Relaxed point defects in Ca6SnO8 (Fm-3m)

Each is one defect in a periodic cell, named by the atoms that it adds and removes. Nearby atoms may have rearranged, and its site needn't be the most stable one. Unless it was free, the lattice is the bulk crystal's, which may come from another functional.

Ta in place of one Sn atom (Ca48O64Sn7Ta, charge +1), relaxed in r2SCAN:
120
Lattice="-9.5212 0 9.5212 0 9.5212 9.5212 -9.5212 9.5212 0" pbc="T T T"
Ta 0 0 0
Ca -2.398 2.398 0
Sn -4.761 4.76 0
Ca -7.123 7.123 0
O -9.521 9.521 2.011
O -4.761 4.761 2.104
Ca -2.398 0 2.398
Ca -4.763 2.382 2.382
O -2.367 2.367 2.367
Ca 0 2.398 2.398
Ca -7.139 4.758 2.382
Ca -2.382 4.763 2.382
Ca -9.521 7.123 2.398
Ca -4.758 7.139 2.382
O -7.154 7.154 2.367
Ca -7.124 9.521 2.398
Sn -4.761 0 4.761
O -4.761 2.104 4.761
Ca -7.14 2.382 4.758
Ca -2.382 2.382 4.763
Sn -9.521 4.761 4.761
O -7.417 4.76 4.761
O -2.104 4.761 4.761
Sn 0 4.76 4.761
O -9.521 6.868 4.753
Ca -11.903 7.139 4.763
Ca -7.139 7.139 4.763
Ca -2.382 7.139 4.758
O -4.76 7.417 4.76
O -12.175 9.521 4.753
O -6.868 9.521 4.753
Sn -4.761 9.521 4.761
Ca -7.14 11.903 4.763
O -9.521 12.175 4.753
O -9.521 4.753 6.868
O -14.29 9.521 6.868
O -4.753 9.521 6.868
O -9.522 14.29 6.868
Ca -7.123 0 7.123
Ca -9.521 2.398 7.123
Ca -4.758 2.382 7.14
Ca -11.903 4.763 7.139
Ca -7.14 4.763 7.14
Ca -2.382 4.758 7.139
Ca -14.279 7.139 7.14
O -11.906 7.136 7.137
Ca -9.521 7.143 7.144
O -7.136 7.136 7.137
Ca -4.763 7.139 7.139
Ca 0 7.123 7.123
Ca -11.899 9.521 7.144
Ca -7.144 9.521 7.144
Ca -2.398 9.521 7.123
O -11.906 11.906 7.137
Ca -9.521 11.899 7.144
O -7.137 11.906 7.136
Ca -4.763 11.903 7.14
Ca -7.14 14.279 7.14
O -7.154 2.367 7.154
O -2.367 7.154 7.154
O -4.76 4.76 7.417
O -9.521 9.521 7.415
O -9.522 2.011 9.522
Ca -7.123 2.398 9.521
O -12.175 4.753 9.521
O -6.868 4.753 9.522
Sn -4.761 4.761 9.521
O -14.29 6.868 9.521
O -4.753 6.868 9.521
Ca -11.899 7.144 9.521
Ca -7.144 7.144 9.521
Ca -2.398 7.123 9.521
O -9.521 7.415 9.521
O -17.031 9.521 9.521
O -11.627 9.521 9.521
Sn -9.521 9.521 9.521
O -7.415 9.521 9.521
O -2.011 9.521 9.521
O -9.521 11.627 9.521
Ca -11.899 11.899 9.521
Ca -7.144 11.899 9.521
O -14.29 12.175 9.521
O -4.753 12.175 9.521
O -12.175 14.29 9.521
O -6.868 14.29 9.521
O -9.521 17.031 9.521
O -9.521 9.521 11.627
O -14.282 14.282 11.625
Ca -7.14 4.763 11.903
O -11.906 7.136 11.906
Ca -9.521 7.143 11.899
O -7.137 7.137 11.906
Ca -4.763 7.139 11.903
Ca -11.899 9.521 11.899
Ca -7.144 9.521 11.899
O -16.675 11.889 11.889
Ca -14.279 11.903 11.903
O -11.906 11.906 11.906
Ca -9.521 11.899 11.899
O -7.137 11.906 11.906
Ca -11.903 14.279 11.903
O -11.889 16.675 11.889
O -9.521 4.753 12.175
O -14.29 9.521 12.175
O -4.753 9.521 12.175
O -9.521 14.29 12.175
O -9.521 6.868 14.29
Ca -7.14 7.139 14.279
O -12.175 9.521 14.29
O -6.868 9.521 14.29
O -14.282 11.625 14.282
Ca -11.903 11.903 14.279
O -9.521 12.175 14.29
O -16.938 14.282 14.282
O -11.625 14.282 14.282
O -14.282 16.938 14.282
O -11.889 11.889 16.675
O -16.675 16.675 16.675
O -14.282 14.282 16.938
O -9.521 9.521 17.031

Ta in place of one Sn atom (Ca24O32Sn3Ta, charge +1), relaxed in HSE06:
60
Lattice="0 9.5212 0 -9.5212 0 0 0 0 9.5212" pbc="T T T"
O -0.001 0 2
O -4.762 4.76 2.09
Ca -7.126 0 2.394
Ca -2.399 -0.001 2.395
O -7.151 2.371 2.368
Ca -4.762 2.385 2.383
O -2.373 2.371 2.368
Ca -0.001 2.397 2.394
Ca -7.136 4.76 2.383
Ca -2.388 4.76 2.383
O -7.151 7.15 2.368
Ca -4.761 7.134 2.383
O -2.372 7.149 2.368
Ca -0.001 7.123 2.394
O -4.762 -0.001 2.654
O -0.002 4.76 2.654
O -6.864 0 4.757
Sn -4.762 -0.001 4.757
O -2.659 -0.001 4.757
O -4.762 2.093 4.757
Ca -7.136 2.386 4.757
Ca -2.388 2.385 4.757
O -0.002 2.657 4.757
O -7.429 4.76 4.757
O -2.095 4.76 4.757
Sn -0.002 4.76 4.757
O -0.002 6.863 4.757
Ca -7.137 7.135 4.757
Ca -2.388 7.135 4.757
O -4.762 7.427 4.757
O -4.762 -0.001 6.86
O -0.002 4.76 6.86
Ca -7.125 0 7.12
Ca -2.399 -0.001 7.12
O -7.151 2.371 7.146
Ca -4.762 2.386 7.131
O -2.373 2.371 7.146
Ca -0.001 2.397 7.12
Ca -7.137 4.76 7.132
Ca -2.387 4.76 7.132
O -7.151 7.149 7.146
Ca -4.761 7.134 7.131
O -2.372 7.149 7.147
Ca -0.001 7.123 7.12
O -4.762 4.76 7.425
O -0.001 -0.001 7.514
O -7.519 -0.001 9.518
O -2.005 0 9.518
Ta -0.001 0 9.518
O -0.001 2.004 9.518
Ca -7.125 2.397 9.517
Ca -2.399 2.397 9.517
O -4.762 2.657 9.518
O -6.865 4.76 9.518
Sn -4.761 4.76 9.518
O -2.658 4.76 9.518
O -4.762 6.863 9.518
Ca -7.125 7.123 9.518
Ca -2.399 7.123 9.518
O -0.001 7.517 9.518

Ta in place of one Sn atom (Ca24O32Sn3Ta, charge -1), loosely relaxed in HSE06:
60
Lattice="0 9.5212 0 -9.5212 0 0 0 0 9.5212" pbc="T T T"
O -2.341 4.758 0
O -4.752 7.173 0
O -9.511 9.52 2.005
Ca -7.092 0.001 2.375
Ca -2.407 0 2.378
Ca -9.51 2.417 2.375
O -7.147 2.363 2.376
Ca -4.748 2.404 2.363
O -2.351 2.361 2.378
Ca -7.107 4.762 2.363
O -4.747 4.764 2.397
Ca -2.393 4.76 2.366
Ca -9.511 7.103 2.378
Ca -4.75 7.117 2.366
O -7.15 7.16 2.378
O -2.351 7.16 2.378
O -4.749 -0.001 2.678
O -9.512 4.76 2.677
O -6.87 0 4.757
Sn -4.749 0 4.756
O -4.75 2.072 4.757
Ca -7.109 2.402 4.757
Ca -2.391 2.4 4.757
O -9.511 2.64 4.757
Sn -9.509 4.76 4.756
O -7.438 4.761 4.757
O -2.061 4.76 4.757
O -9.512 6.881 4.759
Ca -7.11 7.119 4.757
Ca -2.393 7.118 4.757
O -4.751 7.448 4.758
O -2.629 9.52 4.758
O -9.512 4.759 6.836
O -4.75 9.52 6.836
Ca -7.093 0.001 7.138
Ca -2.408 0.001 7.139
Ca -9.51 2.416 7.138
O -7.149 2.362 7.137
Ca -4.75 2.402 7.149
O -2.351 2.363 7.136
Ca -7.108 4.761 7.149
O -4.753 4.758 7.114
Ca -9.511 7.101 7.139
O -7.149 7.161 7.137
O -2.353 7.158 7.138
Ca -2.396 4.76 7.15
Ca -4.751 7.115 7.151
O -9.511 9.519 7.508
Ta -9.51 0.002 9.517
O -9.511 1.994 9.518
O -4.747 2.343 9.515
Ca -7.096 2.414 9.517
Ca -2.404 2.411 9.517
O -7.171 4.762 9.515
Sn -4.75 4.761 9.518
Ca -7.098 7.105 9.518
Ca -2.404 7.106 9.519
O -9.512 7.529 9.519
O -7.517 9.52 9.518
O -1.983 9.519 9.519

Ta in place of one Sn atom (Ca24O32Sn3Ta, atomic moments summing to 0.8 μB), loosely relaxed in HSE06:
60
Lattice="0 9.5212 0 -9.5212 0 0 0 0 9.5212" pbc="T T T"
O -9.52 0.003 2.002
O -4.763 4.76 2.103
Ca -2.402 -0.001 2.362
O -7.146 2.374 2.375
Ca -4.759 2.383 2.368
O -2.374 2.373 2.375
Ca 0 2.401 2.365
Ca -7.139 4.76 2.368
Ca -2.386 4.76 2.367
O -7.147 7.146 2.375
Ca -4.76 7.136 2.367
O -2.374 7.146 2.376
Ca 0 7.121 2.361
Ca -7.122 9.52 2.365
O -4.762 -0.001 2.657
O -0.002 4.761 2.657
Sn -4.759 -0.001 4.759
O -4.764 2.096 4.755
Ca -7.144 2.379 4.755
Ca -2.383 2.379 4.755
O -0.002 2.655 4.757
O -7.424 4.759 4.755
O -2.098 4.76 4.755
Sn 0 4.76 4.758
O -0.002 6.864 4.754
Ca -7.144 7.14 4.755
Ca -2.382 7.14 4.756
O -4.763 7.424 4.755
O -6.864 9.52 4.757
O -2.655 9.52 4.753
O -0.002 4.758 6.859
O -4.766 9.52 6.859
Ca -2.406 -0.001 7.146
Ca -9.52 2.397 7.15
O -7.146 2.374 7.136
Ca -4.758 2.382 7.143
O -2.373 2.374 7.135
Ca -7.14 4.761 7.143
Ca -2.386 4.759 7.143
O -7.146 7.147 7.135
Ca -4.76 7.137 7.143
O -2.374 7.145 7.137
Ca 0.001 7.117 7.146
Ca -7.126 0 7.15
O -4.763 4.76 7.412
O -0.007 9.516 7.51
Ta -9.519 -0.001 9.517
O -7.403 0.001 9.519
O 0 2.116 9.52
Ca -7.158 2.365 9.515
Ca -2.366 2.363 9.516
O -4.762 2.662 9.516
O -6.859 4.761 9.516
Sn -4.76 4.76 9.518
O -2.662 4.758 9.515
O -4.764 6.858 9.515
Ca -7.159 7.156 9.516
Ca -2.368 7.155 9.517
O -0.003 7.404 9.513
O -2.115 9.519 9.512

Sc in place of one Ca atom (Ca23O32ScSn4, charge -1), loosely relaxed in r2SCAN:
60
Lattice="0 9.5212 0 -9.5212 0 0 0 0 9.5212" pbc="T T T"
O -4.762 6.882 0.001
O -0.001 7.452 0.022
O -9.519 2.119 0.071
O -0.001 0.094 2.088
O -4.758 4.735 2.076
O 0 4.479 2.283
O -7.273 2.368 2.351
Ca -4.764 2.379 2.366
O -2.255 2.365 2.351
Sc -0.004 2.401 2.378
Ca -2.364 4.748 2.384
Ca -7.153 4.75 2.386
O -7.162 7.136 2.369
Ca -4.76 7.128 2.386
O -2.359 7.138 2.365
Ca 0.001 7.102 2.38
Ca -7.17 9.518 2.392
Ca -2.352 9.517 2.391
O -4.761 0.014 2.622
O -9.516 2.234 4.418
O -6.846 0.009 4.747
Sn -4.761 0.011 4.742
O -2.677 0.008 4.748
O -4.759 2.101 4.715
Ca -7.171 2.394 4.741
Ca -2.344 2.396 4.738
O -2.395 4.776 4.746
O -4.76 7.449 4.746
O -7.13 4.768 4.756
Sn 0 4.771 4.787
Ca -7.141 7.125 4.76
Ca -2.381 7.127 4.758
O -0.002 7.073 4.755
O -4.759 0.02 6.857
Ca -7.145 0.006 7.118
Ca -2.374 0.007 7.117
Ca -9.52 2.416 7.13
O -7.162 2.381 7.131
Ca -4.761 2.405 7.1
O -2.358 2.385 7.128
O -9.519 4.791 7.124
Ca -7.141 4.774 7.113
Ca -2.38 4.776 7.109
Ca -4.761 7.14 7.12
Ca 0.001 7.146 7.133
O -7.136 7.16 7.144
O -2.385 7.16 7.144
O 0.001 0.044 7.432
O -4.761 4.763 7.425
O -7.411 0.011 9.516
O -2.109 0.012 9.513
Sn 0.001 0.017 9.517
Ca -7.154 2.402 9.512
Ca -2.364 2.404 9.511
O -4.759 2.638 9.517
O -6.844 4.764 9.514
Sn -4.761 4.764 9.507
O -2.677 4.764 9.514
Ca -7.145 7.137 9.514
Ca -2.379 7.138 9.513

Sc in place of one Ca atom (Ca23O32ScSn4, atomic moments summing to 0.6 μB), loosely relaxed in r2SCAN:
60
Lattice="0 9.5212 0 -9.5212 0 0 0 0 9.5212" pbc="T T T"
O -7.403 0.009 0
Sn 0 0.018 0.001
O -4.759 2.643 0.004
O -9.52 7.427 0.012
O 0 2.163 0.144
O 0 0.164 2.146
O -4.759 4.74 2.089
Ca -7.15 0 2.377
O -7.307 2.382 2.366
Ca -4.76 2.383 2.366
O -2.213 2.376 2.37
Sc 0.001 2.384 2.368
Ca -7.146 4.76 2.355
Ca -2.374 4.758 2.354
O -7.162 7.138 2.371
Ca -4.761 7.138 2.366
O -2.359 7.14 2.368
Ca 0 7.15 2.364
Ca -2.372 9.519 2.376
O -4.761 0.02 2.626
O 0 4.598 2.572
O 0 2.59 4.58
O -6.862 0 4.745
Sn -4.761 0 4.739
O -4.761 2.114 4.721
Ca -7.149 2.369 4.748
Ca -2.373 2.369 4.749
O -7.403 4.747 4.736
O -2.117 4.749 4.731
Sn 0.001 4.74 4.72
O -0.001 6.853 4.714
O -4.76 7.415 4.738
O -2.66 9.518 4.748
Ca -7.135 7.136 4.753
Ca -2.386 7.136 4.751
O -4.759 0.006 6.844
O -9.52 4.731 6.83
O -7.163 2.378 7.13
Ca -4.761 2.38 7.121
O -2.36 2.382 7.127
Ca -0.001 2.379 7.134
Ca -7.136 4.762 7.122
Ca -2.385 4.764 7.121
O -7.147 7.142 7.129
Ca -4.76 7.14 7.124
O -2.374 7.14 7.131
Ca 0.001 7.139 7.125
Ca -7.138 9.518 7.13
Ca -2.382 9.52 7.13
O 0 0.025 7.412
O -4.761 4.752 7.397
O -2.118 0.012 9.516
Ca -7.149 2.39 9.51
Ca -2.371 2.39 9.51
O -6.862 4.761 9.504
Sn -4.761 4.76 9.499
O -2.66 4.759 9.507
O -4.761 6.869 9.512
Ca -7.139 7.143 9.509
Ca -2.382 7.144 9.508

Sc in place of one Ca atom (Ca47O64ScSn8, charge +1), relaxed in r2SCAN:
120
Lattice="-9.5212 0 9.5212 0 9.5212 9.5212 -9.5212 9.5212 0" pbc="T T T"
Sn 0 0.029 0.028
Ca -7.142 7.144 0.005
O -4.752 4.748 2.108
O -9.521 9.695 2.165
O -2.188 2.38 2.38
Sc 0 2.38 2.381
Ca -7.143 4.762 2.382
Ca -9.521 7.144 2.404
Ca -4.761 7.141 2.38
O -7.151 7.153 2.382
Ca -11.901 9.519 2.395
Ca -7.142 9.519 2.395
O -9.521 12.116 4.586
O -4.752 2.108 4.748
O -2.088 4.74 4.739
Sn 0 4.732 4.732
Ca -7.143 2.382 4.762
Sn -9.521 4.763 4.763
O -7.417 4.76 4.76
O -9.521 6.869 4.762
Ca -7.135 7.138 4.767
O -4.753 7.416 4.757
O -12.183 9.52 4.762
O -6.859 9.52 4.762
Sn -4.756 9.519 4.762
Ca -11.901 11.887 4.763
Ca -7.141 11.886 4.763
O -9.522 14.241 6.826
O -9.521 4.762 6.869
O -14.29 9.525 6.866
O -4.753 9.525 6.866
Ca -7.142 0.005 7.144
Ca -9.521 2.404 7.144
Ca -4.761 2.38 7.141
Ca -7.135 4.766 7.137
O -11.908 7.141 7.141
Ca -9.521 7.141 7.141
O -7.134 7.141 7.141
Ca -4.755 7.141 7.141
O -2.362 7.141 7.141
Ca 0 7.141 7.141
Ca -11.907 9.515 7.144
Ca -7.135 9.515 7.144
O -11.892 11.9 7.129
Ca -9.521 11.877 7.138
O -7.15 11.9 7.129
Ca -4.761 11.901 7.141
Ca -11.9 14.277 7.137
Ca -7.142 14.277 7.137
O -7.151 2.382 7.153
O -4.753 4.757 7.415
O -9.521 9.52 7.412
Ca -11.901 2.395 9.519
Ca -7.142 2.395 9.519
O -12.183 4.762 9.52
O -6.859 4.762 9.52
Sn -4.756 4.762 9.519
O -14.29 6.866 9.525
O -4.753 6.866 9.524
Ca -11.907 7.144 9.515
Ca -7.135 7.144 9.515
O -9.521 7.412 9.52
O -16.955 9.542 9.542
O -11.625 9.522 9.522
Sn -9.521 9.518 9.518
O -7.417 9.522 9.521
O -2.088 9.542 9.542
O -9.521 11.626 9.512
Ca -11.9 11.9 9.52
Ca -7.143 11.9 9.52
O -14.291 12.174 9.533
O -4.752 12.174 9.533
O -12.173 14.283 9.52
O -6.869 14.283 9.52
Sn -4.766 14.284 9.519
Ca -11.9 16.666 9.526
O -9.521 16.977 9.561
O -9.521 2.165 9.694
O -9.521 9.513 11.625
O -14.291 14.27 11.628
Ca -11.901 4.763 11.886
Ca -7.142 4.763 11.886
O -11.892 7.129 11.9
Ca -9.521 7.138 11.877
O -7.15 7.129 11.9
Ca -4.761 7.141 11.901
Ca -11.899 9.52 11.9
Ca -7.143 9.52 11.9
O -16.854 11.902 11.902
Ca -14.271 11.901 11.901
O -11.911 11.901 11.901
Ca -9.521 11.902 11.901
O -7.132 11.901 11.901
Ca -4.772 11.901 11.901
Ca -11.9 14.283 11.903
O -11.892 16.674 11.903
O -9.521 4.587 12.117
O -14.291 9.533 12.174
O -4.752 9.533 12.174
O -9.521 14.29 12.177
O -9.522 6.826 14.241
Ca -11.9 7.137 14.277
Ca -7.143 7.137 14.277
O -12.173 9.52 14.282
O -6.869 9.52 14.283
Sn -4.766 9.52 14.283
O -14.291 11.629 14.27
Ca -11.899 11.903 14.283
O -9.521 12.177 14.29
O -16.955 14.26 14.261
O -11.625 14.281 14.281
Ca -11.907 16.659 14.288
O -14.289 16.937 14.278
Ca -11.9 9.526 16.665
O -11.892 11.903 16.674
Ca -11.907 14.288 16.659
O -16.681 16.662 16.662
Ca -14.288 16.662 16.662
O -14.289 14.278 16.937
O -9.521 9.561 16.977

Sc in place of one Ca atom (Ca23O32ScSn4, charge +1), relaxed in HSE06:
60
Lattice="0 9.5212 0 -9.5212 0 0 0 0 9.5212" pbc="T T T"
O -7.442 0.021 0.017
O -2.081 0.023 0.018
Sn -0.001 0.029 0.024
O -4.76 2.657 0.023
O -4.759 6.86 0.003
O -9.52 7.46 0.039
O -9.52 2.16 0.166
O -4.76 4.734 2.1
O -9.519 0.175 2.154
O -7.338 2.382 2.378
Ca -4.766 2.38 2.376
O -2.189 2.382 2.376
Sc -0.005 2.38 2.377
Ca -7.143 4.765 2.363
Ca -2.375 4.766 2.362
O -7.162 7.142 2.377
Ca -4.761 7.141 2.376
O -2.36 7.143 2.377
Ca -0.001 7.137 2.376
Ca -7.144 9.52 2.389
Ca -2.374 9.52 2.391
O -9.52 4.588 2.598
O -4.759 0.026 2.653
O -9.52 2.602 4.579
O -4.76 2.105 4.73
O -7.441 4.74 4.735
O -2.08 4.739 4.735
Sn 0 4.734 4.729
O 0.001 6.824 4.715
O -4.76 7.423 4.749
Ca -7.145 2.367 4.761
Ca -2.374 2.365 4.76
Ca -7.135 7.135 4.758
Ca -2.385 7.133 4.758
O -6.855 9.52 4.758
Sn -4.761 9.519 4.76
O -2.666 9.519 4.759
O 0.001 4.719 6.818
O -4.76 0.008 6.856
Ca -7.135 0 7.144
Ca -2.385 -0.001 7.145
O -7.161 2.381 7.138
Ca -4.76 2.381 7.137
O -2.36 2.38 7.136
Ca 0 2.382 7.14
Ca -7.135 4.763 7.13
Ca -2.385 4.761 7.129
O -7.155 7.142 7.137
Ca -4.762 7.142 7.136
O -2.369 7.141 7.137
Ca -0.001 7.142 7.138
O -4.76 4.754 7.418
O 0.001 0.043 7.455
Ca -7.144 2.394 9.516
Ca -2.375 2.396 9.514
O -6.855 4.763 9.515
Sn -4.76 4.764 9.514
O -2.666 4.764 9.515
Ca -7.135 7.148 9.516
Ca -2.384 7.15 9.517

Sc in place of one Ca atom (Ca23O32ScSn4, charge -1), loosely relaxed in HSE06:
60
Lattice="0 9.5212 0 -9.5212 0 0 0 0 9.5212" pbc="T T T"
Sn 0 0.019 0.002
O -4.76 6.877 0.004
O 0 7.457 0.024
O -9.52 2.11 0.083
O 0 0.099 2.086
O -4.761 4.732 2.077
O -7.273 2.368 2.345
O -2.25 2.367 2.346
O -0.002 4.474 2.295
Ca -7.172 0 2.394
Ca -2.349 0 2.392
Ca -4.761 2.379 2.365
Sc -0.001 2.406 2.391
Ca -7.161 4.747 2.385
Ca -2.362 4.747 2.386
O -7.165 7.137 2.366
Ca -4.761 7.121 2.389
O -2.357 7.139 2.364
Ca -0.001 7.114 2.376
O -4.761 0.012 2.626
O -9.519 2.22 4.411
O -6.839 0.004 4.748
Sn -4.761 0.008 4.745
O -2.682 0.004 4.748
O -4.76 2.092 4.71
Ca -7.176 2.394 4.73
Ca -2.343 2.395 4.728
O -4.761 7.45 4.746
O -7.136 4.774 4.755
O -2.388 4.779 4.751
Sn 0 4.781 4.802
O -0.002 7.036 4.752
Ca -7.137 7.121 4.757
Ca -2.385 7.122 4.756
O -4.76 0.023 6.859
Ca -7.145 0.01 7.119
Ca -2.375 0.01 7.117
Ca -9.52 2.412 7.137
O -7.164 2.384 7.122
Ca -4.76 2.412 7.092
O -2.355 2.386 7.12
O -9.518 4.791 7.111
Ca -7.138 4.777 7.111
Ca -2.382 4.778 7.11
Ca -4.76 7.142 7.122
Ca 0 7.146 7.137
O -7.136 7.163 7.142
O -2.385 7.163 7.142
O 0.001 0.044 7.443
O -4.76 4.767 7.436
O -7.417 0.011 9.515
O -2.104 0.013 9.514
Ca -7.161 2.407 9.505
Ca -2.358 2.409 9.505
O -4.759 2.644 9.515
O -6.837 4.767 9.513
Sn -4.76 4.764 9.514
O -2.684 4.767 9.514
Ca -7.143 7.137 9.51
Ca -2.378 7.138 9.51

Sc in place of one Ca atom (Ca23O32ScSn4, atomic moments summing to 0.5 μB), loosely relaxed in HSE06:
60
Lattice="0 9.5212 0 -9.5212 0 0 0 0 9.5212" pbc="T T T"
O -7.41 0.012 -0.001
Sn 0 0.021 0.006
O -4.759 2.646 0.011
O -9.52 7.433 0.016
O 0 2.163 0.151
O 0.001 0.17 2.148
O -4.759 4.735 2.098
O -7.318 2.38 2.362
Ca -4.76 2.38 2.366
O -2.203 2.375 2.366
Sc 0.001 2.385 2.368
Ca -7.153 4.759 2.354
Ca -2.368 4.758 2.354
O -7.164 7.138 2.368
Ca -4.761 7.142 2.365
O -2.358 7.141 2.364
Ca 0 7.143 2.364
Ca -7.149 9.52 2.375
Ca -2.372 9.519 2.375
O -4.761 0.026 2.631
O -0.001 4.592 2.578
O 0.001 2.591 4.575
O -6.858 0 4.745
Sn -4.761 0.001 4.743
O -4.761 2.114 4.72
Ca -7.152 2.369 4.745
Ca -2.369 2.369 4.745
O -7.41 4.745 4.733
O -2.111 4.748 4.73
Sn 0 4.736 4.72
O -0.001 6.846 4.71
Ca -7.137 7.133 4.748
Ca -2.384 7.134 4.747
O -4.759 7.418 4.738
O -2.663 9.519 4.747
O -4.759 0.007 6.849
O -9.52 4.725 6.832
Ca -2.382 0 7.131
O -7.165 2.378 7.128
Ca -4.762 2.38 7.126
O -2.358 2.382 7.125
Ca -0.001 2.379 7.129
Ca -7.136 4.761 7.119
Ca -2.385 4.763 7.118
O -7.147 7.142 7.126
Ca -4.76 7.139 7.126
O -2.373 7.14 7.128
Ca 0 7.14 7.123
Ca -7.137 9.519 7.131
O -0.001 0.032 7.419
O -4.761 4.751 7.403
O -2.111 0.015 9.518
Ca -7.15 2.391 9.506
Ca -2.37 2.391 9.506
O -6.858 4.762 9.504
Sn -4.761 4.76 9.505
O -2.663 4.76 9.506
O -4.761 6.864 9.515
Ca -7.137 7.146 9.506
Ca -2.383 7.147 9.505

F in place of one O atom (Ca24FO31Sn4, charge +1), loosely relaxed in r2SCAN:
60
Lattice="0 9.5212 0 -9.5212 0 0 0 0 9.5212" pbc="T T T"
Ca -7.146 7.072 0.001
Ca -2.403 7.126 -0.001
O -9.487 0.001 2.051
O -4.766 4.762 2.092
Ca -7.145 0 2.45
Ca -2.403 0.001 2.394
Ca -9.515 2.389 2.386
O -7.136 2.369 2.366
Ca -4.754 2.384 2.379
O -2.371 2.376 2.374
Ca -7.135 4.761 2.398
Ca -2.385 4.762 2.384
Ca -9.517 7.133 2.385
Ca -4.755 7.14 2.38
O -2.372 7.148 2.374
O -7.137 7.154 2.367
O -4.774 0.002 2.655
O -9.517 4.761 2.654
O -6.875 0.002 4.758
Sn -4.752 0.002 4.757
O -2.649 0.002 4.759
O -4.765 2.1 4.757
Ca -7.135 2.403 4.759
Ca -2.384 2.389 4.759
O -9.517 2.654 4.759
Sn -9.517 4.762 4.758
O -7.408 4.762 4.759
O -2.096 4.762 4.758
O -9.517 6.87 4.758
Ca -7.135 7.122 4.761
Ca -2.385 7.135 4.759
O -4.766 7.426 4.758
O -4.774 0.002 6.86
O -9.517 4.764 6.863
Ca -7.144 0.001 7.068
Ca -2.403 0.002 7.123
Ca -9.517 2.392 7.132
Ca -4.755 2.384 7.136
O -2.372 2.376 7.145
Ca -7.135 4.762 7.118
Ca -2.385 4.762 7.132
Ca -9.514 7.135 7.132
Ca -4.753 7.14 7.135
O -2.37 7.148 7.144
O -7.137 2.368 7.152
O -7.135 7.155 7.153
O -4.766 4.762 7.422
O -9.487 0.003 7.463
F -7.281 0.002 9.518
O -2.19 0.002 9.518
Sn -0.148 0.002 9.518
O -9.487 2.054 9.519
Ca -2.402 2.398 9.52
Ca -7.145 2.454 9.52
O -4.774 2.658 9.518
O -6.873 4.763 9.518
Sn -4.75 4.763 9.517
O -2.648 4.762 9.519
O -4.774 6.868 9.518
O -9.488 7.471 9.519

F in place of one O atom (Ca24FO31Sn4, charge -1), loosely relaxed in r2SCAN:
60
Lattice="0 9.5212 0 -9.5212 0 0 0 0 9.5212" pbc="T T T"
F -6.376 0.005 0.01
O -2.033 0 -0.001
O -0.032 2.336 -0.001
Ca -7.15 2.386 0
Ca -2.35 2.391 0
O -4.76 2.676 0
O -6.861 4.762 0
Sn -4.759 4.762 0
O -2.672 4.761 0
O -4.76 6.848 0
Ca -7.154 7.133 0.001
Ca -2.348 7.131 0
O -0.03 7.182 0
O -4.771 4.762 2.112
O -0.03 0.003 2.331
Ca -7.153 0.001 2.388
Ca -2.348 0.001 2.39
O -7.144 2.369 2.368
Ca -4.763 2.368 2.367
O -2.399 2.384 2.383
Ca -0.015 2.372 2.367
Ca -7.155 4.761 2.375
Ca -2.377 4.761 2.373
O -2.398 7.139 2.383
O -7.144 7.154 2.369
Ca -4.763 7.156 2.366
Ca -0.014 7.153 2.369
O -4.76 0.001 2.676
O -0.002 4.761 2.674
O -6.86 0 4.761
Sn -4.758 0.001 4.761
O -2.671 0 4.761
O -4.771 2.115 4.76
Ca -7.156 2.375 4.761
Ca -2.377 2.374 4.76
O -0.002 2.674 4.76
O -7.404 4.76 4.762
O -2.125 4.761 4.76
Sn -0.009 4.761 4.76
O -0.002 6.848 4.761
Ca -7.155 7.146 4.761
Ca -2.378 7.148 4.761
O -4.771 7.408 4.761
O -4.761 0.001 6.847
O -0.003 4.76 6.847
Ca -7.15 0 7.135
Ca -2.35 0 7.131
O -2.398 2.384 7.137
Ca -7.157 4.76 7.147
Ca -2.377 4.76 7.148
O -2.399 7.137 7.138
O -7.144 2.367 7.153
Ca -4.763 2.368 7.154
Ca -0.015 2.369 7.152
O -7.144 7.154 7.154
Ca -4.763 7.154 7.154
Ca -0.015 7.15 7.152
O -0.034 9.519 7.188
O -4.771 4.761 7.41
Sn -9.454 0.001 9.52

F in place of one O atom (Ca24FO31Sn4, atomic moments summing to 0.7 μB), loosely relaxed in r2SCAN:
60
Lattice="0 9.5212 0 -9.5212 0 0 0 0 9.5212" pbc="T T T"
F -6.706 -0.001 0.001
O -4.775 4.763 2.1
O -0.01 0.003 2.195
Ca -7.152 0 2.414
Ca -2.389 0.002 2.394
O -7.151 2.371 2.368
Ca -4.768 2.377 2.372
O -2.394 2.381 2.378
Ca -0.014 2.382 2.377
Ca -7.148 4.761 2.388
Ca -2.39 4.762 2.38
Ca -4.769 7.149 2.371
O -2.394 7.143 2.378
Ca -0.014 7.144 2.378
O -7.152 7.151 2.369
O -4.773 0.002 2.666
O -0.004 4.762 2.661
O -6.88 0.002 4.758
Sn -4.767 0.002 4.757
O -2.671 0.001 4.76
O -4.776 2.108 4.758
Ca -7.15 2.393 4.759
Ca -2.39 2.384 4.759
O -0.005 2.666 4.758
O -7.422 4.763 4.759
O -2.125 4.762 4.757
Sn -0.019 4.763 4.757
O -0.004 6.86 4.758
Ca -7.148 7.133 4.759
Ca -2.389 7.139 4.76
O -4.774 7.418 4.758
O -4.774 0.002 6.849
O -0.005 4.762 6.853
Ca -7.151 0.001 7.104
Ca -2.39 0.002 7.125
Ca -4.768 2.376 7.144
O -2.394 2.382 7.14
Ca -0.014 2.381 7.139
Ca -7.15 4.762 7.129
Ca -2.39 4.762 7.135
Ca -4.769 7.148 7.144
O -2.395 7.142 7.141
Ca -0.015 7.143 7.139
O -7.151 7.153 7.149
O -7.151 2.371 7.15
O -0.014 0 7.319
O -4.776 4.762 7.415
O -2.115 0.001 9.52
Sn -0.042 0.003 9.518
O -0.014 2.202 9.519
Ca -7.153 2.417 9.52
Ca -2.391 2.395 9.519
O -4.774 2.671 9.518
O -6.88 4.762 9.518
Sn -4.767 4.763 9.518
O -2.671 4.762 9.519
O -4.774 6.855 9.518
Ca -7.153 7.107 9.52
Ca -2.389 7.128 9.52
O -0.011 7.325 9.519
